Relaxed crystal structures

RbErZnTe3 (Cmcm), relaxed in r2SCAN:
{"group": "Cmcm", "cell": {"a": 4.381, "b": 16.325, "c": 11.603}, "sites": [["Rb", "4c", 0, 0.2513, 0.25], ["Er", "4a", 0, 0, 0], ["Zn", "4c", 0, 0.537, 0.25], ["Te", "4c", 0, 0.9363, 0.25], ["Te", "8f", 0, 0.3758, 0.5589]]}

RbNdTe2 (R-3m), relaxed in r2SCAN:
{"group": "R-3m", "cell": {"a": 4.646, "c": 25.58}, "sites": [["Rb", "3a", 0, 0, 0], ["Nd", "3b", 0, 0, 0.5], ["Te", "6c", 0, 0, 0.2353]]}

Rb2Pb2Te3 (I213), relaxed in r2SCAN:
{"group": "I2_13", "cell": {"a": 11.083}, "sites": [["Rb", "8a", 0.1988, 0.1988, 0.1988], ["Pb", "8a", 0.9887, 0.9887, 0.9887], ["Te", "12b", 0.9157, 0, 0.25]]}

RbRaTeI (F-43m), relaxed in r2SCAN:
{"group": "F-43m", "cell": {"a": 14.788}, "sites": [["Ra", "16e", 0.1169, 0.1169, 0.1169], ["Te", "16e", 0.8801, 0.8801, 0.8801], ["Rb", "16e", 0.6329, 0.6329, 0.6329], ["I", "16e", 0.3689, 0.3689, 0.3689]]}

BaTe (F-43m), relaxed in r2SCAN:
{"group": "F-43m", "cell": {"a": 7.826}, "sites": [["Ba", "4a", 0, 0, 0], ["Te", "4c", 0.25, 0.25, 0.25]]}

Rb3TaTe4 (I-43m), relaxed in r2SCAN:
{"group": "I-43m", "cell": {"a": 8.872}, "sites": [["Rb", "6b", 0, 0.5, 0.5], ["Ta", "2a", 0, 0, 0], ["Te", "8c", 0.1708, 0.1708, 0.1708]]}
